Relaxed structures: I4/mmm TaNi2(110) on Im-3m W(111)

1 cell of TaNi2(110) on 1 of W(111), with [1-11] along [10-1]; the film is strained by +0.8% and −0.9% in the plane and +0.4% along its normal. The learned potential PET-MAD placed the film on the substrate, for up to three pairs of terminations. DFT then relaxed up to 6 Å on each side of the interface, with the rest of the substrate held and the rest of the film rigid, and the same atoms of each slab alone.

The interface (12 Ni, 6 Ta and 13 W atoms), relaxed in r2SCAN+rVV10:
31
Lattice="4.4673 0 0 -2.2336 3.8688 0 0 0 38.4" pbc="T T F"
W -2.229 3.865 7.479
W 2.24 1.286 8.21
W 0.004 2.573 8.997
W -2.23 3.867 9.967
W 2.237 1.288 10.883
W 0.002 2.579 11.793
W 0 0 12.715
W 2.236 1.282 13.643
W 0.004 2.57 14.531
W 2.237 3.855 15.444
W 2.248 1.267 16.375
W 0.007 2.557 17.294
W -2.219 3.844 18.101
Ta 2.226 1.317 19.377
Ni 0.05 2.672 19.871
Ni 0.026 0.225 20.39
Ta 3.021 2.501 22.093
Ni 0.838 1.365 22.218
Ni 0.727 3.845 22.164
Ta 1.768 0.363 24.34
Ni -0.501 1.59 24.325
Ni 1.739 2.891 24.305
Ni 0.676 1.028 26.546
Ta 2.905 2.327 26.545
Ni 0.669 3.626 26.545
Ta 1.786 0.388 28.754
Ni -0.466 1.686 28.773
Ni 1.8 2.955 28.774
Ni 0.689 1.028 30.884
Ta 2.904 2.328 30.939
Ni 0.653 3.631 30.885

The strained slab of I4/mmm TaNi2(110) alone (12 Ni and 6 Ta atoms), relaxed in r2SCAN+rVV10:
18
Lattice="4.4673 0 0 -2.2336 3.8688 0 0 0 24" pbc="T T F"
Ta 1.763 0.317 6.457
Ni -0.49 1.603 6.565
Ni 1.769 2.878 6.566
Ni 0.707 1.014 8.648
Ni 0.659 3.621 8.648
Ta 2.903 2.293 8.681
Ta 1.757 0.308 10.891
Ni -0.488 1.566 10.893
Ni 1.735 2.862 10.893
Ni 0.67 0.989 13.105
Ta 2.899 2.288 13.104
Ni 0.663 3.587 13.104
Ta 1.78 0.349 15.314
Ni -0.472 1.647 15.332
Ni 1.794 2.916 15.333
Ni 0.683 0.989 17.443
Ni 0.647 3.591 17.445
Ta 2.898 2.289 17.499
